Relaxed surfaces of SiC (R3m)

Miller indices refer to the conventional cell with roughly a = 3.1 Å, c = 68.0 Å. A slab's termination, or an adsorbate's site, needn't be the most stable one. Unless it was free, the lattice is the bulk crystal's, which may come from another functional.

A (01-15) slab (72 C and 72 Si atoms), relaxed in r2SCAN with the first 58 atoms held:
144
Lattice="6.1561 0 0 1.539 23.0994 0 0 0 24.1836" pbc="T T F"
Si 1.539 22.091 10.154
Si 4.617 22.091 10.154
Si 1.539 14.336 10.445
Si 4.617 14.336 10.445
C 3.078 18.839 10.422
C 6.156 18.839 10.422
C 3.078 0.845 10.517
C 6.156 0.845 10.517
Si 1.539 6.579 10.735
Si 4.617 6.579 10.735
Si 3.078 11.694 10.832
Si 6.156 11.694 10.832
C 1.539 16.189 10.808
C 4.617 16.189 10.808
Si 3.078 3.936 11.123
Si 6.156 3.936 11.123
C 1.539 8.438 11.1
C 4.617 8.438 11.1
C 3.078 13.553 11.197
C 6.156 13.553 11.197
Si 1.539 19.281 11.414
Si 4.617 19.281 11.414
Si 1.539 1.293 11.51
Si 4.617 1.293 11.51
C 3.078 5.789 11.486
C 6.156 5.789 11.486
C 1.539 21.134 11.777
C 4.617 21.134 11.777
C 1.539 3.152 11.875
C 4.617 3.152 11.875
Si 3.078 8.88 12.092
Si 6.156 8.88 12.092
C 3.078 10.733 12.455
C 6.156 10.733 12.455
Si 1.539 16.467 12.673
Si 4.617 16.467 12.673
Si 3.078 21.578 12.77
Si 6.156 21.578 12.77
C 1.539 18.326 13.038
C 4.617 18.326 13.038
C 1.539 0.332 13.133
C 4.617 0.332 13.133
Si 3.078 13.824 13.061
Si 6.156 13.824 13.061
Si 3.078 6.067 13.351
Si 6.156 6.067 13.351
Si 1.539 11.181 13.448
Si 4.617 11.181 13.448
C 3.078 15.677 13.424
C 6.156 15.677 13.424
Si 1.539 3.423 13.739
Si 4.617 3.423 13.739
C 3.078 7.925 13.716
C 6.156 7.925 13.716
C 1.539 13.04 13.813
C 4.617 13.04 13.813
Si 3.078 18.768 14.03
Si 6.156 18.768 14.03
Si 6.168 10.039 6.63
C 6.157 11.679 7.285
C 3.079 12.577 7.256
Si 1.582 17.523 7.641
Si 4.577 17.528 7.64
Si 5.806 22.712 7.661
Si 3.08 14.404 7.825
Si 3.481 22.762 7.765
C 1.512 1.361 7.926
C 1.553 19.23 7.897
C 4.609 19.236 7.902
C 4.608 1.337 8.002
C 3.081 16.487 7.95
C 6.156 16.681 8.04
Si 1.519 12.233 8.138
Si 4.638 12.232 8.139
Si 6.156 14.893 8.142
Si 3.095 7.171 8.345
Si 4.611 4.339 8.357
Si 6.133 7.163 8.403
C 6.155 8.928 8.481
C 3.075 8.876 8.591
C 1.462 14.076 8.639
C 4.696 14.074 8.64
C 1.535 6.236 8.711
C 4.616 6.223 8.747
Si 3.078 19.772 8.731
Si 6.164 19.759 8.721
Si 3.054 1.804 8.822
Si 6.159 1.754 8.845
Si 1.529 4.402 8.751
C 3.055 21.607 9.148
C 6.138 3.634 9.234
C 3.083 3.657 9.243
C 6.175 21.596 9.152
Si 1.549 9.43 9.448
Si 4.604 9.429 9.451
C 1.552 11.259 9.814
C 4.603 11.258 9.814
Si 3.078 16.974 10.057
Si 6.156 17.006 10.103
Si 3.079 0.81 14.118
Si 6.155 0.816 14.125
C 1.542 5.284 14.069
C 4.614 5.284 14.068
C 6.153 20.621 14.331
C 3.078 2.635 14.465
C 6.156 2.654 14.477
C 3.08 20.593 14.501
Si 1.579 8.34 14.709
Si 4.577 8.339 14.709
C 1.536 10.161 15.088
C 4.62 10.161 15.088
Si 6.156 15.824 15.299
Si 3.078 15.913 15.346
Si 1.466 21.017 15.425
Si 4.69 21.026 15.432
C 6.156 17.638 15.53
C 3.078 17.837 15.709
Si 6.156 10.837 15.848
Si 1.55 13.313 15.82
Si 4.606 13.313 15.821
C 1.531 22.834 15.803
C 4.625 22.85 15.818
Si 1.621 5.55 16.038
Si 4.535 5.548 16.037
Si 3.078 10.727 16.015
C 1.548 15.165 15.965
C 4.608 15.164 15.965
C 2.203 7.348 16.203
C 3.952 7.347 16.202
C 3.078 12.452 16.314
C 6.156 12.49 16.323
Si 3.077 2.884 16.461
Si 6.157 3 16.452
Si 1.526 0.434 16.552
Si 4.63 0.452 16.564
C 3.077 4.655 16.597
C 6.156 4.871 16.566
Si 1.445 18.102 16.562
Si 4.711 18.105 16.561
C 5.464 19.856 16.794
C 6.848 19.855 16.793
C 1.516 2.097 16.963
C 4.64 2.112 16.973
Si 3.079 8.432 17.4

A (02-21) slab (72 C and 72 Si atoms), relaxed in r2SCAN with the first 60 atoms held:
144
Lattice="3.0781 0 0 -1.539 45.3449 0 0 0 24.9607" pbc="T T F"
Si 0 27.649 10.364
C 0 29.537 10.401
Si 0 32.686 10.463
C 0 34.574 10.5
Si 0 37.723 10.562
C 0 39.611 10.599
Si 0 42.76 10.66
C 0 44.649 10.697
Si 1.539 7.487 10.858
C 1.539 9.381 10.895
Si 1.539 17.561 11.055
C 1.539 19.455 11.092
Si 1.539 25.113 11.203
C 1.539 27.007 11.24
Si 1.539 35.187 11.401
C 1.539 37.081 11.438
C 0 1.801 11.635
Si 1.539 45.258 11.598
Si 0 4.95 11.697
C 0 6.838 11.734
Si 0 9.987 11.795
C 0 11.875 11.832
Si 0 15.024 11.894
C 0 16.912 11.931
Si 0 20.062 11.993
C 0 21.95 12.03
Si 0 30.133 12.19
C 0 32.027 12.227
Si 0 40.207 12.388
C 0 42.101 12.425
Si 1.539 2.415 12.536
C 1.539 4.309 12.573
Si 1.539 12.489 12.733
C 1.539 14.383 12.77
Si 1.539 22.559 12.931
C 1.539 24.448 12.968
Si 1.539 27.596 13.029
C 1.539 29.484 13.066
Si 1.539 32.634 13.128
C 1.539 34.521 13.165
Si 1.539 37.671 13.227
C 1.539 39.558 13.264
Si 1.539 42.708 13.326
C 1.539 44.597 13.363
Si 0 7.434 13.523
C 0 9.328 13.56
Si 0 17.508 13.72
C 0 19.402 13.757
Si 0 25.061 13.868
C 0 26.955 13.905
Si 0 35.135 14.066
C 0 37.029 14.103
C 1.539 1.749 14.3
Si 0 45.205 14.263
Si 1.539 4.898 14.362
C 1.539 6.786 14.399
Si 1.539 9.935 14.461
C 1.539 11.823 14.498
Si 1.539 14.972 14.559
C 1.539 16.86 14.596
C 0 32.073 7.024
Si 0 30.36 7.052
Si 0 40.39 7.262
C 0 42.104 7.254
Si 1.539 22.746 7.556
C 1.539 29.487 7.596
C 1.539 24.576 7.72
Si 1.539 32.822 7.681
Si 1.539 27.663 7.847
C 1.539 39.518 7.805
C 1.539 34.654 7.884
Si 1.539 42.839 7.927
Si 1.539 37.673 8.019
C 1.539 44.647 8.172
Si 0 7.626 8.385
C 0 9.341 8.371
Si 0 25.113 8.494
Si 0 17.682 8.582
C 0 19.401 8.574
C 0 27.031 8.564
Si 0 35.183 8.681
Si 1.539 0.046 8.811
C 0 37.085 8.781
C 1.539 6.748 8.931
C 1.539 1.887 9.028
Si 1.539 10.095 9.025
Si 1.539 4.895 9.144
C 1.539 16.811 9.13
C 1.539 11.935 9.219
Si 1.539 14.957 9.338
Si 1.539 20.115 9.268
C 1.539 21.994 9.341
Si 1.539 30.232 9.557
C 1.539 32.094 9.555
Si 1.539 40.282 9.746
Si 0 2.416 9.815
C 1.539 42.139 9.778
C 0 4.317 9.919
Si 0 12.476 10.011
C 0 14.378 10.112
Si 0 22.614 10.242
C 0 24.507 10.315
Si 1.539 20.023 14.641
C 1.539 21.901 14.7
Si 1.539 30.034 14.9
C 1.539 31.935 14.873
Si 1.539 40.097 15.108
C 1.539 42 15.077
Si 0 2.415 15.177
C 0 4.272 15.234
Si 0 12.463 15.374
C 0 14.317 15.421
Si 0 22.482 15.66
C 0 24.354 15.676
C 0 29.467 15.664
Si 0 32.461 15.69
Si 0 27.611 15.824
C 0 39.51 15.869
Si 0 42.537 15.894
C 0 34.319 15.958
Si 0 37.658 15.999
C 0 44.43 16.104
Si 1.539 7.318 16.239
C 1.539 9.219 16.213
Si 1.539 25.156 16.31
Si 1.539 17.372 16.467
C 1.539 19.274 16.459
C 1.539 26.871 16.463
Si 1.539 35.173 16.535
C 1.539 36.889 16.63
Si 1.539 45.121 16.839
C 0 1.614 17.034
C 0 6.763 17.016
Si 0 9.78 16.99
Si 0 4.929 17.14
Si 0 20.065 17.061
C 0 16.733 17.177
C 0 11.604 17.286
Si 0 14.926 17.325
C 0 21.792 17.353
Si 1.539 2.442 17.653
C 1.539 4.15 17.761
Si 1.539 12.445 17.869
C 1.539 14.153 17.949

A (01-12) slab (72 C and 72 Si atoms), relaxed in r2SCAN with the first 58 atoms held:
144
Lattice="6.1561 0 0 0 22.7376 0 0 0 24.3501" pbc="T T F"
C 1.539 1.275 10.304
C 4.617 1.275 10.304
Si 1.539 4.415 10.55
Si 4.617 4.415 10.55
Si 0 17.041 10.649
Si 3.078 17.041 10.649
C 1.539 6.298 10.698
C 4.617 6.298 10.698
C 0 18.93 10.797
C 3.078 18.93 10.797
Si 1.539 9.438 10.944
Si 4.617 9.438 10.944
C 1.539 11.32 11.092
C 4.617 11.32 11.092
Si 0 1.835 11.239
Si 3.078 1.835 11.239
Si 1.539 14.46 11.338
Si 4.617 14.46 11.338
C 0 3.723 11.388
C 3.078 3.723 11.388
C 1.539 16.343 11.486
C 4.617 16.343 11.486
Si 1.539 19.483 11.732
Si 4.617 19.483 11.732
C 1.539 21.366 11.879
C 4.617 21.366 11.879
Si 0 11.88 12.027
Si 3.078 11.88 12.027
C 0 13.769 12.175
C 3.078 13.769 12.175
Si 1.539 6.788 12.519
Si 4.617 6.788 12.519
C 1.539 8.677 12.667
C 4.617 8.677 12.667
Si 0 21.921 12.814
Si 3.078 21.921 12.814
C 0 1.067 12.962
C 3.078 1.067 12.962
Si 0 4.207 13.208
Si 3.078 4.207 13.208
Si 1.539 16.833 13.307
Si 4.617 16.833 13.307
C 0 6.089 13.356
C 3.078 6.089 13.356
C 1.539 18.722 13.455
C 4.617 18.722 13.455
Si 0 9.229 13.602
Si 3.078 9.229 13.602
C 0 11.112 13.749
C 3.078 11.112 13.749
Si 1.539 1.626 13.897
Si 4.617 1.626 13.897
C 1.539 3.515 14.045
C 4.617 3.515 14.045
Si 0 14.252 13.995
Si 3.078 14.252 13.995
C 0 16.134 14.143
C 3.078 16.134 14.143
Si 1.539 7.303 7.409
Si 4.617 7.303 7.409
C 1.545 9.024 7.447
C 4.611 9.024 7.447
C 0 12.743 7.438
Si 0 22.437 7.435
Si 3.078 22.434 7.443
C 0 1.529 7.725
C 3.078 1.525 7.72
C 0 6.4 7.894
C 3.078 6.404 7.898
Si 0 4.529 7.986
Si 3.078 4.541 8.003
Si 0 9.694 8.133
Si 3.078 9.708 8.185
Si 1.519 17.297 8.174
Si 4.637 17.297 8.174
C 1.535 19.013 8.282
C 4.621 19.013 8.282
C 0 11.671 8.36
Si 1.542 2.009 8.536
Si 4.615 2.009 8.536
C 3.078 11.521 8.463
Si 0 14.416 8.634
C 0 16.342 8.63
C 1.54 3.908 8.735
C 4.617 3.908 8.735
C 3.078 16.433 8.684
Si 3.078 14.623 8.884
Si 0 19.701 9.005
Si 3.078 19.691 9.008
C 0 21.575 9.183
C 3.078 21.567 9.19
Si 1.618 12.057 9.375
Si 4.539 12.057 9.375
C 1.549 13.934 9.535
C 4.607 13.934 9.535
Si 0 7.036 9.878
Si 3.078 7.029 9.896
C 0 8.935 9.977
C 3.078 8.892 10.005
Si 1.536 22.133 10.121
Si 4.62 22.133 10.121
Si 0 19.283 14.401
Si 3.078 19.259 14.366
C 3.078 21.148 14.47
Si 1.529 11.67 14.682
Si 4.627 11.67 14.682
C 0 21.147 14.652
C 1.524 13.53 14.814
C 4.632 13.53 14.814
Si 0 6.532 15.233
Si 3.078 6.538 15.239
C 0 8.438 15.31
C 3.078 8.457 15.332
Si 1.614 21.691 15.519
Si 4.542 21.691 15.519
C 1.546 0.807 15.686
C 4.611 0.807 15.686
Si 1.538 4.073 15.984
Si 4.618 4.073 15.984
C 1.538 5.92 15.951
C 4.618 5.92 15.951
Si 1.524 9.024 16.104
Si 4.632 9.024 16.104
Si 3.078 16.444 16.053
Si 0 16.547 16.054
C 3.078 18.285 16.083
C 0 18.53 16.202
Si 0 1.586 16.346
Si 3.078 1.602 16.355
C 1.494 10.838 16.481
C 4.662 10.838 16.481
C 0 3.285 16.579
C 3.078 3.298 16.587
Si 1.568 14.063 16.664
Si 4.589 14.063 16.664
C 1.508 15.848 16.766
C 4.648 15.848 16.766
Si 1.639 19.079 16.857
Si 4.517 19.079 16.857
C 2.356 20.752 17.001
C 3.8 20.752 17.001
Si 3.078 11.55 17.091
C 3.078 13.248 17.333
Si 0 11.642 17.51

A (02-21) slab (72 C and 72 Si atoms), relaxed in r2SCAN with the first 60 atoms held:
144
Lattice="3.0781 0 0 -1.539 45.3449 0 0 0 26.0587" pbc="T T F"
Si 1.539 7.487 10.858
C 1.539 9.381 10.895
Si 1.539 17.561 11.055
C 1.539 19.455 11.092
Si 1.539 25.113 11.203
C 1.539 27.007 11.24
Si 1.539 35.187 11.401
C 1.539 37.081 11.438
C 0 1.801 11.635
Si 1.539 45.258 11.598
Si 0 4.95 11.697
C 0 6.838 11.734
Si 0 9.987 11.795
C 0 11.875 11.832
Si 0 15.024 11.894
C 0 16.912 11.931
Si 0 20.062 11.993
C 0 21.95 12.03
Si 0 30.133 12.19
C 0 32.027 12.227
Si 0 40.207 12.388
C 0 42.101 12.425
Si 1.539 2.415 12.536
C 1.539 4.309 12.573
Si 1.539 12.489 12.733
C 1.539 14.383 12.77
Si 1.539 22.559 12.931
C 1.539 24.448 12.968
Si 1.539 27.596 13.029
C 1.539 29.484 13.066
Si 1.539 32.634 13.128
C 1.539 34.521 13.165
Si 1.539 37.671 13.227
C 1.539 39.558 13.264
Si 1.539 42.708 13.326
C 1.539 44.597 13.363
Si 0 7.434 13.523
C 0 9.328 13.56
Si 0 17.508 13.72
C 0 19.402 13.757
Si 0 25.061 13.868
C 0 26.955 13.905
Si 0 35.135 14.066
C 0 37.029 14.103
C 1.539 1.749 14.3
Si 0 45.205 14.263
Si 1.539 4.898 14.362
C 1.539 6.786 14.399
Si 1.539 9.935 14.461
C 1.539 11.823 14.498
Si 1.539 14.972 14.559
C 1.539 16.86 14.596
Si 1.539 20.009 14.658
C 1.539 21.898 14.695
Si 1.539 30.081 14.855
C 1.539 31.975 14.893
Si 1.539 40.155 15.053
C 1.539 42.049 15.09
Si 0 2.362 15.201
C 0 4.256 15.238
Si 0 30.427 7.028
C 0 32.142 6.984
Si 0 40.383 7.247
C 0 42.099 7.234
C 1.539 29.557 7.549
Si 1.539 32.864 7.656
C 1.539 39.512 7.79
C 1.539 34.695 7.905
Si 1.539 42.835 7.905
Si 1.539 27.775 7.999
Si 1.539 37.663 8.036
C 1.539 44.643 8.17
Si 0 7.625 8.385
C 0 9.341 8.37
Si 0 17.667 8.582
C 0 19.379 8.572
C 0 27.129 8.562
Si 0 35.21 8.707
Si 1.539 0.043 8.81
C 0 37.101 8.817
C 1.539 6.748 8.931
C 1.539 1.885 9.028
Si 1.539 10.096 9.024
Si 1.539 4.894 9.143
C 1.539 16.796 9.131
C 1.539 11.935 9.218
Si 1.539 20.125 9.234
Si 1.539 14.95 9.344
C 1.539 21.928 9.466
Si 1.539 30.25 9.543
C 1.539 32.12 9.541
Si 1.539 40.278 9.725
Si 0 2.415 9.814
C 1.539 42.144 9.762
C 0 4.316 9.919
Si 0 12.472 10.012
C 0 14.372 10.117
Si 0 22.62 10.148
Si 0 27.606 10.367
C 0 29.539 10.369
Si 0 32.706 10.443
C 0 24.432 10.489
C 0 34.588 10.533
Si 0 37.724 10.604
C 0 39.602 10.567
Si 0 42.778 10.632
C 0 44.652 10.713
Si 0 12.476 15.376
C 0 14.34 15.435
Si 0 22.512 15.561
C 0 24.356 15.633
C 0 29.487 15.635
Si 0 32.498 15.707
Si 0 27.627 15.802
C 0 39.558 15.827
Si 0 42.546 15.92
C 0 34.355 15.973
Si 0 37.699 15.984
C 0 44.44 16.116
Si 1.539 7.327 16.243
C 1.539 9.237 16.223
C 1.539 19.339 16.427
Si 1.539 25.06 16.437
Si 1.539 17.418 16.451
C 1.539 26.851 16.46
Si 1.539 35.219 16.541
C 1.539 36.936 16.627
Si 1.539 45.117 16.852
C 0 6.763 17.013
Si 0 9.812 16.996
C 0 1.608 17.054
Si 0 4.925 17.127
C 0 16.832 17.208
Si 0 19.924 17.223
C 0 11.647 17.288
Si 0 14.991 17.333
C 0 21.799 17.468
Si 1.539 2.442 17.67
C 1.539 4.151 17.758
Si 1.539 12.5 17.867
C 1.539 14.213 17.957
Si 1.539 22.655 18.086
C 1.539 24.431 18.302
Si 0 25.534 18.84
